Relaxed point defects in Ag2InAlTe4 (I-4)

Each is one defect in a periodic cell, named by the atoms that it adds and removes. Nearby atoms may have rearranged, and its site needn't be the most stable one. Unless it was free, the lattice is the bulk crystal's, which may come from another functional.

One Te vacancy (Ag16Al8In8Te31), relaxed in HSE06+D3(BJ):
63
Lattice="-12.703 0 0 0 -12.703 0 6.3515 6.3515 12.1952" pbc="T T T"
In -9.47 -9.455 0.013
Te -4.735 -7.678 1.39
Te -7.887 -4.881 1.456
Te -1.708 -4.862 1.5
Te -4.683 -1.668 1.457
Te -11.05 -1.517 1.544
Te -7.965 -11.189 1.58
Te -1.706 -11.14 1.608
Te -11.052 -7.812 1.592
Ag -6.218 -9.457 2.932
Al -3.172 -6.356 3.022
Al -9.447 -6.329 3.021
Ag 0.036 -3.28 2.966
Ag -6.388 -3.161 3.044
Al -3.211 -0.095 2.962
Al -9.519 -0.005 3.019
Ag 0.002 -9.487 3.059
Te -1.639 -1.584 4.43
Te -7.966 -7.908 4.474
Te -4.691 -4.835 4.502
Te -8.063 -1.555 4.53
Te -4.735 1.444 4.479
Te 1.67 1.521 4.479
Te -1.694 -7.886 4.554
Te 1.709 -4.832 4.557
In -6.338 -6.365 6.117
Ag -3.16 -3.186 6.089
In 0.006 -0.051 6.05
Ag -9.432 3.118 6.084
Ag -3.244 3.116 6.101
In 0.029 -6.403 6.162
In -6.452 -0.004 6.169
Ag 3.083 -3.073 6.261
Te 1.552 -8.16 7.746
Te -7.891 -4.714 7.709
Te -1.438 -4.609 7.719
Te -4.826 -1.673 7.687
Te -1.51 1.607 7.68
Te -4.832 -8.037 7.752
Te 1.617 -1.363 7.912
Te -8.017 1.585 7.895
Ag 3.206 -6.435 9.183
Ag -3.097 -6.334 9.154
Al -6.372 -3.166 9.167
Al 0.065 -3.059 9.204
Ag -3.137 -0.075 9.185
Al 0.124 2.91 9.234
Al -6.408 3.173 9.203
Ag 2.284 1.014 9.562
Te 4.688 -1.57 10.404
Te -1.413 4.561 10.542
Te -4.808 -4.685 10.632
Te 1.514 -4.712 10.589
Te -4.853 1.612 10.6
Te -1.347 -1.497 10.745
Te 4.722 4.554 10.732
Ag 0.54 0.672 11.733
In 2.845 2.739 11.888
In 3.189 -3.125 12.127
Ag 6.259 -0.109 12.116
Ag 6.268 -6.332 12.184
In -3.17 3.147 12.167
Ag -0.007 6.3 12.177

Sb in place of one Te atom (Ag12Al6In6SbTe23, charge +1), relaxed in r2SCAN:
48
Lattice="-9.671 3.2237 -6.2327 -3.2237 9.671 6.2327 3.2237 9.671 -6.2327" pbc="T T T"
Ag -6.8 10.027 -9.677
Al -3.249 12.833 -9.261
Te -4.778 14.448 -7.881
Te -8.128 17.8 -7.939
Te -8.23 11.342 -7.786
Te -1.698 11.287 -7.819
In -6.481 12.922 -6.288
Ag -9.64 3.229 -6.203
In -6.424 6.302 -6.164
In -0.021 12.88 -6.204
Ag -3.168 9.709 -6.093
Te -4.808 17.754 -4.761
Te -7.94 8.13 -4.658
Te -8.083 14.596 -4.716
Te -4.969 11.22 -4.639
Te 1.563 11.209 -4.589
Te -1.594 14.633 -4.617
Te -7.964 21.008 -4.606
Te -4.902 4.659 -4.478
Te -1.513 8.186 -4.473
Al -6.314 16.062 -3.547
Ag -2.951 12.575 -3.436
Ag -9.64 6.478 -3.186
Ag -3.202 6.422 -3.115
Al -6.447 9.659 -3.116
Ag -9.693 12.898 -3.15
Al 0.018 9.738 -3.048
Te -4.885 8.134 -1.674
Te -7.968 11.257 -1.691
Te -1.551 4.751 -1.607
Te -11.355 14.559 -1.649
Te -1.521 17.693 -1.608
Te -1.51 11.259 -1.545
Sb -5.432 14.911 -1.355
Te -7.395 17.153 -1.321
Ag -6.422 6.446 -0.104
In -9.684 9.712 -0.112
Ag -0.056 6.385 0.046
In -3.246 9.672 0.005
Ag 0.005 13.03 -0.038
In -3.292 16.191 -0.01
Ag -6.496 12.839 0.055
Te -1.695 7.978 1.62
Te -4.769 11.375 1.637
Te -1.717 14.439 1.604
Al -3.249 6.476 3.121
Ag -6.422 9.681 3.137
Al -3.229 12.912 3.136

Sb in place of one Te atom (Ag32Al16In16SbTe63, charge -1), relaxed in r2SCAN:
128
Lattice="0 -12.8946 -12.4654 -12.8946 0 -12.4654 12.8946 0 -12.4654" pbc="T T T"
Ag -0.003 -9.674 -34.26
Te 1.693 -11.349 -32.784
In -0.016 -12.887 -31.134
Ag 3.215 -9.666 -31.138
Te -1.579 -11.179 -29.555
Te 4.893 -11.203 -29.529
Te 1.542 -8.141 -29.526
Ag -3.206 -12.888 -28.041
Ag 3.209 -12.877 -28.013
Al -6.44 -9.673 -28.048
Al 0.044 -9.734 -28.005
Al 6.425 -9.65 -28.04
Ag 3.234 -6.48 -28.023
Ag -3.22 -6.449 -28.032
Al -0.001 -3.23 -28.048
Sb 1.499 -11.363 -26.597
Te -4.912 -11.216 -26.556
Te 7.965 -11.22 -26.564
Te -1.525 -8.117 -26.582
Te 1.528 -4.781 -26.563
Te 4.922 -8.135 -26.528
In 3.104 -9.78 -25.04
Ag -6.44 -12.891 -24.925
Ag 0.025 -12.864 -24.933
Ag 6.42 -12.878 -24.909
In -9.67 -9.667 -24.925
In -3.189 -9.663 -24.936
In 9.659 -9.676 -24.932
Ag -6.441 -6.451 -24.918
Ag 0.009 -6.476 -24.921
Ag 6.443 -6.452 -24.92
In -3.224 -3.227 -24.92
In 3.222 -3.231 -24.93
Ag -0.002 0 -24.922
Te -8.12 -11.366 -23.3
Te -1.666 -11.372 -23.296
Te 11.219 -11.363 -23.301
Te 4.767 -11.33 -23.298
Te -4.769 -7.985 -23.303
Te 1.7 -7.984 -23.313
Te 8.12 -7.976 -23.297
Te -1.666 -4.926 -23.305
Te 4.778 -4.912 -23.296
Te 1.67 -1.532 -23.301
Al -3.224 -12.884 -21.823
Al 3.249 -12.884 -21.837
Ag -6.447 -9.666 -21.803
Ag 0.014 -9.66 -21.827
Ag 6.438 -9.663 -21.803
Al 3.207 -6.455 -21.831
Al -3.224 -6.45 -21.818
Ag -6.453 -3.221 -21.802
Ag -0.007 -3.228 -21.803
Ag 6.445 -3.218 -21.803
Al 3.218 0 -21.808
Te -4.747 -11.342 -20.334
Te 1.702 -11.346 -20.337
Te 8.139 -11.346 -20.337
Te -8.146 -7.999 -20.325
Te -1.693 -8.001 -20.332
Te 4.746 -7.989 -20.327
Te 11.2 -7.986 -20.328
Te -4.751 -4.898 -20.33
Te 1.699 -4.895 -20.33
Te 8.144 -4.897 -20.328
Te -1.695 -1.548 -20.329
Te 4.756 -1.541 -20.322
In -6.446 -12.87 -18.689
In 0.008 -12.889 -18.704
Ag -3.222 -9.67 -18.694
Ag 3.223 -9.672 -18.696
Ag 9.659 -9.661 -18.709
In -12.877 -6.453 -18.684
In -6.446 -6.449 -18.693
In -0.004 -6.44 -18.705
In 6.44 -6.444 -18.696
Ag -9.666 -3.228 -18.688
Ag -3.223 -3.222 -18.693
Ag 3.229 -3.23 -18.699
Ag 9.668 -3.219 -18.689
In -6.443 -0.003 -18.701
Te -1.553 -11.206 -17.068
Te 4.898 -11.201 -17.07
Te -4.891 -8.145 -17.074
Te 1.551 -8.138 -17.073
Te 7.999 -8.135 -17.072
Te -8.004 -4.76 -17.065
Te -1.56 -4.759 -17.066
Te 4.896 -4.752 -17.063
Te 11.34 -4.752 -17.073
Te -4.891 -1.691 -17.065
Te 1.554 -1.711 -17.085
Te 7.994 -1.694 -17.069
Al -0.002 -9.668 -15.587
Ag -3.234 -6.45 -15.572
Ag 3.217 -6.441 -15.568
Al -6.449 -3.226 -15.59
Al -0.004 -3.216 -15.589
Al 6.451 -3.226 -15.57
Ag -9.671 0 -15.571
Ag 9.662 -0.001 -15.566
Te 1.527 -11.217 -14.094
Te -1.528 -8.122 -14.092
Te 4.921 -8.121 -14.098
Te -4.933 -4.778 -14.098
Te 1.527 -4.764 -14.092
Te 7.982 -4.782 -14.092
Te -7.973 -1.676 -14.094
Te -1.525 -1.677 -14.084
Te 4.926 -1.67 -14.104
Te 11.367 -1.677 -14.093
Ag 0.004 -6.443 -12.46
In -3.227 -3.227 -12.481
In 3.221 -3.198 -12.461
Te 1.669 -7.978 -10.831
Te -1.673 -4.914 -10.84
Te 4.776 -4.915 -10.844
Te -4.773 -1.534 -10.838
Te 1.668 -1.535 -10.814
Te 8.111 -1.528 -10.842
Al -3.22 -6.445 -9.353
Al 9.667 -0.006 -9.351
Al 3.228 -6.442 -9.349
Ag -0.007 -3.224 -9.33
Te 1.698 -4.896 -7.865
Te 4.749 -1.552 -7.856
Te -1.701 -1.543 -7.859
Te 1.552 -1.694 -4.603

Sb in place of one Te atom (Ag32Al16In16SbTe63, atomic moments summing to 0.6 μB), relaxed in r2SCAN:
128
Lattice="0 -12.8946 -12.4654 -12.8946 0 -12.4654 12.8946 0 -12.4654" pbc="T T T"
Te 1.693 -11.338 -32.795
In -0.029 -12.875 -31.173
Ag 3.214 -9.658 -31.157
In 6.428 -12.878 -31.142
Te -1.59 -11.17 -29.58
Te 4.845 -11.193 -29.492
Te 1.544 -8.135 -29.533
Ag -3.22 -12.874 -28.064
Al -0.002 -9.697 -28.052
Ag -9.674 -12.889 -28.036
Ag 9.663 -12.889 -28.026
Al 6.418 -9.651 -28.006
Ag 3.231 -6.463 -28.024
Ag -3.216 -6.444 -28.039
Sb 1.522 -11.326 -26.612
Te -4.913 -11.214 -26.569
Te 7.959 -11.222 -26.552
Te -1.516 -8.104 -26.58
Te 1.529 -4.773 -26.562
Te 4.904 -8.118 -26.515
In -3.206 -9.652 -24.959
In 3.126 -9.736 -24.982
Ag -6.442 -12.884 -24.933
Ag 6.422 -12.875 -24.897
Ag 12.892 -12.89 -24.922
In 9.658 -9.67 -24.925
Ag -6.439 -6.456 -24.925
Ag 0.013 -6.456 -24.918
Te -8.116 -11.36 -23.307
Te -1.637 -11.357 -23.34
Te 11.217 -11.362 -23.302
Te 4.765 -11.333 -23.294
Te -4.765 -7.986 -23.307
Te 1.686 -7.971 -23.297
Te 8.112 -7.97 -23.298
Te -1.67 -4.921 -23.31
Te 4.78 -4.899 -23.296
Te 1.668 -1.527 -23.301
Al -9.677 -12.884 -21.822
Al -3.208 -12.884 -21.827
Al 3.25 -12.874 -21.81
Ag -6.442 -9.667 -21.811
Ag 0.011 -9.658 -21.811
Ag 6.438 -9.659 -21.801
Ag 12.885 -9.668 -21.807
Al -3.219 -6.451 -21.821
Al 3.22 -6.44 -21.822
Ag -6.452 -3.224 -21.797
Ag -0.007 -3.226 -21.813
Te -4.751 -11.341 -20.328
Te 1.696 -11.342 -20.326
Te 8.133 -11.346 -20.342
Te -8.141 -8.003 -20.329
Te -1.699 -8.006 -20.329
Te 4.747 -7.987 -20.325
Te 11.197 -7.978 -20.341
Te -4.751 -4.905 -20.33
Te 1.693 -4.89 -20.327
Te 8.141 -4.885 -20.329
Te -1.701 -1.553 -20.34
Te 4.748 -1.532 -20.325
In 0.003 -12.885 -18.688
In 6.448 -12.89 -18.699
Ag -3.229 -9.667 -18.685
Ag 3.226 -9.667 -18.69
Ag 9.642 -9.642 -18.73
In -6.45 -6.447 -18.69
In -0.001 -6.449 -18.704
In 6.44 -6.436 -18.698
Ag -9.668 -3.224 -18.683
Ag -3.229 -3.223 -18.7
Ag 3.226 -3.22 -18.701
Ag 9.663 -3.211 -18.689
Te -1.56 -11.2 -17.063
Te 4.895 -11.198 -17.069
Te -4.915 -8.16 -17.062
Te 1.549 -8.14 -17.07
Te 7.999 -8.127 -17.076
Te -8.006 -4.757 -17.063
Te -1.567 -4.766 -17.077
Te 4.888 -4.747 -17.066
Te 11.339 -4.742 -17.075
Te -4.893 -1.692 -17.074
Te 1.53 -1.7 -17.095
Te 7.99 -1.684 -17.064
Al -0.005 -9.669 -15.583
Al 6.451 -9.665 -15.592
Ag -3.238 -6.459 -15.573
Ag 3.221 -6.448 -15.573
Al -6.45 -3.217 -15.59
Al -0.009 -3.238 -15.6
Al 6.454 -3.237 -15.579
Ag 3.214 -0.059 -15.552
Te 1.525 -11.218 -14.094
Te -1.535 -8.124 -14.093
Te 4.922 -8.118 -14.101
Te -4.92 -4.768 -14.101
Te 1.52 -4.777 -14.099
Te 7.983 -4.782 -14.095
Te -7.972 -1.666 -14.098
Te -1.534 -1.672 -14.125
Te 4.938 -1.691 -14.081
Te 11.366 -1.67 -14.092
In 3.224 -9.666 -12.468
Ag -0.006 -6.451 -12.459
Ag -6.445 -6.431 -12.45
In -9.672 -3.218 -12.467
In -3.229 -3.213 -12.467
In 3.225 -3.239 -12.464
In 9.667 -3.22 -12.46
Ag 0.034 -0.053 -12.469
Te 1.668 -7.978 -10.838
Te -1.672 -4.906 -10.845
Te 4.784 -4.927 -10.837
Te -4.773 -1.515 -10.837
Te 1.696 -1.538 -10.819
Te 8.105 -1.532 -10.838
Al 3.223 -6.452 -9.353
Al -3.231 -6.433 -9.358
Al 9.661 -0.002 -9.358
Ag -6.448 -3.205 -9.333
Ag -0.01 -3.222 -9.33
Te 1.702 -4.891 -7.869
Te 4.751 -1.552 -7.853
Te -1.697 -1.539 -7.859
In -0.001 -6.439 -6.233
Te 1.554 -1.692 -4.6
Al -0.001 -3.221 -3.114

One interstitial H atom (Ag12Al6HIn6Te24, charge +1), loosely relaxed in r2SCAN:
49
Lattice="-9.671 3.2237 -6.2327 -3.2237 9.671 6.2327 3.2237 9.671 -6.2327" pbc="T T T"
Al -3.264 12.88 -9.353
Ag -6.479 16.1 -9.385
Ag -6.469 9.668 -9.349
Te -8.162 11.321 -7.857
Te -1.732 11.334 -7.871
Te -4.782 14.449 -7.881
Te -8.161 17.765 -7.879
Te -4.786 8.019 -7.826
In -6.485 12.921 -6.267
In -0.025 12.879 -6.251
Ag -3.273 16.12 -6.267
In -6.506 6.437 -6.235
Ag -3.244 9.705 -6.213
Ag -9.664 16.149 -6.222
In -6.5 19.349 -6.249
Te -4.946 4.753 -4.604
Te -8.041 8.135 -4.61
Te -1.59 8.157 -4.576
Te -4.983 11.196 -4.613
Te 1.52 11.189 -4.616
Te -8.053 14.565 -4.598
Te -1.588 14.606 -4.634
Te -4.926 17.654 -4.631
Te -8.044 21.027 -4.609
Ag -2.939 12.556 -3.416
Al -6.576 16.212 -3.209
Ag -3.26 6.425 -3.133
Al -6.497 9.642 -3.104
Al 0.003 9.662 -3.097
Ag -9.746 12.875 -3.132
Al -0.02 16.093 -3.104
Ag -3.274 19.349 -3.135
H -4.094 13.88 -2.494
Te -8.033 11.211 -1.66
Te -1.551 17.684 -1.663
Te -1.564 4.78 -1.63
Te -4.949 8.1 -1.649
Te -11.405 14.557 -1.64
Te -1.498 11.171 -1.544
Te -5.154 14.746 -1.422
Ag -0.028 6.44 -0.006
In -3.277 9.628 0.01
Ag -0.026 19.336 -0.011
Ag -6.563 12.781 0.058
In -3.122 16.221 0.113
Te -1.714 7.945 1.624
Te -4.8 11.349 1.629
Te -1.683 14.396 1.655
Al -3.272 12.888 3.134

One interstitial H atom (Ag12Al6HIn6Te24, charge -1), loosely relaxed in r2SCAN:
49
Lattice="-9.671 3.2237 -6.2327 -3.2237 9.671 6.2327 3.2237 9.671 -6.2327" pbc="T T T"
Ag -6.571 9.659 -9.284
Ag -6.265 16.042 -9.172
Te -4.535 14.224 -8.017
Te -4.767 8.026 -7.862
Te -8.167 11.4 -7.779
Te -8.01 17.831 -7.845
Te -1.623 11.241 -7.732
In -6.342 13.03 -6.317
Ag -3.386 16.051 -6.327
Ag -9.605 16.186 -6.276
In -6.461 6.484 -6.219
Ag -9.681 9.689 -6.183
Ag -3.28 9.653 -6.155
In -0.008 12.915 -6.183
Te -4.83 4.868 -4.621
Te -8.005 8.158 -4.565
Te -1.534 8.156 -4.557
Te -4.918 11.255 -4.595
Te -7.976 14.618 -4.622
Te -1.554 14.666 -4.622
Te -4.884 17.66 -4.6
Te -8.216 21.049 -4.588
Te 1.565 11.29 -4.506
Al -5.927 2.64 -3.677
Ag -3.182 12.922 -3.155
Al -6.446 9.719 -3.111
Al 0.015 9.704 -3.079
Ag -9.649 12.928 -3.138
Al 0.059 16.078 -3.076
Al -6.448 16.156 -3.126
Ag -3.219 6.52 -3.027
Ag -3.188 19.283 -3.046
Te -4.878 14.613 -1.669
Te -1.525 4.783 -1.597
Te -4.97 8.152 -1.58
Te -7.95 11.285 -1.638
Te -1.53 11.256 -1.604
Te -11.363 14.584 -1.629
Te -1.471 17.635 -1.594
Ag -0.09 0.117 -0.001
In -3.245 9.705 0.018
Ag -6.405 12.985 -0.026
In -3.222 16.141 0.019
In -9.638 9.849 0.138
H -8.328 11.353 1.589
Te -1.691 14.403 1.624
Te -1.69 8.013 1.654
Te -4.816 11.376 1.653
Al -3.247 12.896 3.127

One interstitial H atom (Ag12Al6HIn6Te24, charge -3), loosely relaxed in r2SCAN:
49
Lattice="-9.671 3.2237 -6.2327 -3.2237 9.671 6.2327 3.2237 9.671 -6.2327" pbc="T T T"
Ag -6.626 9.629 -9.18
Ag -6.294 15.993 -9.221
Te -4.556 14.19 -8.035
Te -7.918 17.958 -7.976
Te -4.719 8.029 -7.803
Te -1.582 11.245 -7.821
Te -8.199 11.493 -7.825
Ag -9.49 16.28 -6.525
Ag -9.579 9.64 -6.283
Ag -3.421 15.998 -6.306
In -6.418 6.434 -6.246
Ag 2.938 9.609 -6.162
Ag -3.228 9.732 -6.233
In -6.378 13.072 -6.235
Te -8.097 14.685 -4.671
Te -1.509 14.674 -4.65
Te -4.795 4.826 -4.616
Te -7.967 8.122 -4.586
Te -4.918 11.231 -4.634
Te -4.943 17.64 -4.63
Te -8.275 20.969 -4.555
Te 1.474 11.257 -4.495
Te -1.81 8.332 -4.382
Al -6.02 2.668 -3.675
Ag -3.315 13.027 -3.193
Al -6.427 9.708 -3.125
Ag -9.696 12.966 -3.129
Al -6.499 16.109 -3.131
Al -0.17 9.762 -3.034
Ag -3.266 6.475 -2.923
Te -7.917 11.329 -1.682
Te -4.847 14.775 -1.688
Te -1.48 17.602 -1.745
Te -1.451 4.713 -1.64
Te -1.611 11.419 -1.593
Te -5.027 8.166 -1.505
Te -11.41 14.389 -1.402
Ag -6.323 13.068 -0.131
In -3.222 3.249 0.012
In -3.24 9.768 -0.001
In -9.584 9.924 0.15
In -3.016 16.103 0.474
Te -1.59 8.04 1.499
H -8.434 11.362 1.547
Te -4.799 11.429 1.634
Te -1.284 13.957 1.918
Al -3.115 6.538 3.049
Ag -6.386 9.589 3.073
Al -3.106 12.731 3.202

One interstitial H atom (Ag12Al6HIn6Te24, charge -2, atomic moments summing to 0.6 μB), loosely relaxed in r2SCAN:
49
Lattice="-9.671 3.2237 -6.2327 -3.2237 9.671 6.2327 3.2237 9.671 -6.2327" pbc="T T T"
Al -3.305 12.952 -9.327
Ag -6.318 9.617 -9.117
Te -4.775 14.554 -7.867
Te -8.234 17.803 -7.923
Te -8.069 11.377 -7.78
Te -1.788 11.397 -7.839
In -6.384 6.6 -6.302
Ag -3.391 9.621 -6.347
Ag -9.688 3.281 -6.193
In -0.076 12.953 -6.166
In -6.512 19.373 -6.18
In -6.421 13.081 -6.087
H -5.079 14.45 -4.666
Te -4.977 4.804 -4.586
Te -8.01 8.175 -4.598
Te -1.576 8.226 -4.624
Te -4.873 11.208 -4.613
Te 1.505 11.194 -4.573
Te -8.19 14.656 -4.576
Te -1.709 14.662 -4.581
Te -4.816 17.696 -4.562
Te -8.116 21.111 -4.513
Al -5.829 15.447 -3.7
Ag -3.185 6.446 -3.184
Ag -9.725 6.483 -3.154
Al 0.043 9.618 -3.058
Al -6.457 9.736 -3.142
Ag -9.775 12.89 -3.087
Al -0.107 16.124 -3.115
Ag -3.209 12.844 -3.019
Ag -3.248 19.414 -3.009
Te -7.812 17.465 -1.754
Te -4.882 8.175 -1.706
Te -7.98 11.264 -1.666
Te -1.537 4.809 -1.616
Te -1.487 11.19 -1.583
Te -11.396 14.628 -1.572
Te -1.538 17.71 -1.574
Te -4.89 14.434 -1.447
Ag -6.439 6.59 -0.075
Ag 0.002 6.501 -0.006
In -3.255 9.696 0.01
Ag -0.102 13.022 -0.004
In -3.245 16.15 0.039
Ag -6.565 12.844 0.113
Te -1.746 7.967 1.638
Te -4.775 11.377 1.687
Te -1.666 14.526 1.722
Al -3.22 12.944 3.145

One interstitial H atom (Ag12Al6HIn6Te24, atomic moments summing to 0.6 μB), loosely relaxed in r2SCAN:
49
Lattice="-9.671 3.2237 -6.2327 -3.2237 9.671 6.2327 3.2237 9.671 -6.2327" pbc="T T T"
Ag -6.49 16.091 -9.391
Ag -6.442 9.664 -9.285
Al -3.267 12.873 -9.348
Te -1.726 11.333 -7.876
Te -8.171 11.351 -7.888
Te -4.796 14.436 -7.881
Te -8.17 17.795 -7.921
Te -4.752 8.012 -7.78
In -6.516 12.922 -6.255
In -0.015 12.875 -6.253
In -6.508 19.339 -6.264
In -6.485 6.42 -6.233
Ag 3.152 9.604 -6.179
Ag -3.214 9.723 -6.189
Ag -3.3 16.105 -6.248
Te -4.936 4.74 -4.58
Te -8.029 8.121 -4.611
Te -4.999 11.195 -4.624
Te 1.486 11.174 -4.592
Te -8.112 14.571 -4.645
Te -1.56 14.622 -4.646
Te -4.967 17.643 -4.631
Te -8.035 20.997 -4.586
Te -1.642 8.179 -4.531
Ag -2.981 12.605 -3.433
Al -6.63 16.182 -3.224
Ag -3.257 6.421 -3.097
Al -6.496 9.639 -3.099
Al -0.082 9.674 -3.086
Ag -9.75 12.876 -3.133
H -4.163 13.923 -2.505
Te -1.482 17.775 -1.791
Te -8.035 11.208 -1.658
Te -1.537 4.733 -1.648
Te -4.973 8.1 -1.619
Te -1.544 11.229 -1.548
Te -11.396 14.468 -1.542
Te -5.237 14.789 -1.454
Ag 0.019 6.403 -0.069
In -3.28 9.65 0.01
Ag -6.552 12.812 0.024
Ag -0.002 12.962 -0.036
In -3.01 16.199 0.144
Te -1.646 7.949 1.536
Te -4.783 11.386 1.614
Te -1.56 14.281 1.809
Ag -6.511 9.699 3.034
Al -3.21 6.501 3.074
Al -3.192 12.816 3.177

Pd in place of one Ag atom (Ag11Al6In6PdTe24, charge +1, atomic moments summing to 1.5 μB), relaxed in r2SCAN:
48
Lattice="-9.671 3.2237 -6.2327 -3.2237 9.671 6.2327 3.2237 9.671 -6.2327" pbc="T T T"
Ag -6.436 9.696 -9.377
Ag -6.469 16.104 -9.369
Te -4.749 8.037 -7.883
Te -8.139 11.326 -7.863
Te -1.724 11.335 -7.914
Te -8.16 17.766 -7.874
Te -4.777 14.462 -7.837
In -6.426 6.488 -6.232
Ag -9.667 9.664 -6.224
Ag -3.208 9.679 -6.229
In -6.465 12.883 -6.216
Ag -3.22 16.13 -6.21
Te 1.638 11.152 -4.696
Te -8.092 21.104 -4.68
Te -4.896 4.763 -4.613
Te -8.01 8.138 -4.591
Te -1.554 8.133 -4.614
Te -4.897 11.194 -4.602
Te -8.027 14.585 -4.576
Te -1.546 14.571 -4.602
Te -4.896 17.673 -4.581
Al 0.037 9.648 -3.154
Al -6.486 3.268 -3.138
Ag -3.226 6.447 -3.125
Al -6.446 9.666 -3.115
Ag -9.716 12.922 -3.078
Ag -3.234 12.895 -3.121
Al -6.455 16.122 -3.116
Ag -3.175 19.323 -3.083
Te -1.486 11.23 -1.675
Te -1.521 4.784 -1.639
Te -4.921 8.109 -1.631
Te -7.981 11.232 -1.634
Te -4.939 14.55 -1.636
Te -11.407 14.543 -1.52
Te -1.487 17.672 -1.54
In -3.23 3.219 -0.053
In -9.682 9.672 -0.032
In -3.197 9.672 -0.046
Ag -6.45 12.884 0.012
Ag -0.006 12.887 0.012
In -3.25 16.082 0.002
Te -1.66 7.995 1.625
Te -4.764 11.34 1.615
Te -1.663 14.405 1.648
Al -3.212 6.455 3.1
Al -3.238 12.874 3.118
Pd -3.223 9.667 6.193

Pd in place of one Ag atom (Ag11Al6In6PdTe24, atomic moments summing to 0.8 μB), relaxed in r2SCAN:
48
Lattice="-9.671 3.2237 -6.2327 -3.2237 9.671 6.2327 3.2237 9.671 -6.2327" pbc="T T T"
Ag -6.433 9.693 -9.376
Ag -6.468 16.115 -9.35
Te -4.756 8.014 -7.876
Te -8.144 11.327 -7.853
Te -1.717 11.333 -7.898
Te -8.161 17.795 -7.872
Te -4.759 14.464 -7.842
In -6.469 6.445 -6.265
Ag -3.209 9.664 -6.231
In 0.035 12.838 -6.239
In -6.452 12.888 -6.228
Ag -3.219 16.133 -6.209
Te -8.124 21.143 -4.666
Te -4.905 4.764 -4.619
Te -8.001 8.13 -4.598
Te -1.539 8.134 -4.608
Te 1.635 11.127 -4.606
Te -4.896 11.191 -4.603
Te -8 14.59 -4.602
Te -1.536 14.559 -4.619
Te -4.912 17.693 -4.606
Al -6.478 3.255 -3.134
Ag -3.218 6.44 -3.132
Al -6.451 9.664 -3.116
Al 0.017 9.663 -3.116
Ag -9.69 12.911 -3.116
Ag -3.238 12.903 -3.124
Al -6.448 16.131 -3.126
Ag -3.182 19.317 -3.094
Te -1.525 4.757 -1.635
Te -4.915 8.113 -1.636
Te -7.977 11.23 -1.637
Te -1.521 11.229 -1.645
Te -11.396 14.497 -1.577
Te -4.93 14.574 -1.633
Te -1.457 17.688 -1.576
Ag -0.001 6.427 0.002
In -9.722 9.723 -0.015
In -3.214 9.674 -0.019
Ag -6.45 12.892 0.005
Ag -0.003 12.894 0.003
In -3.207 16.119 -0.018
Te -1.668 7.981 1.615
Te -4.771 11.356 1.622
Te -1.671 14.412 1.644
Al -3.229 6.456 3.093
Al -3.21 12.862 3.129
Pd -3.257 9.684 6.205
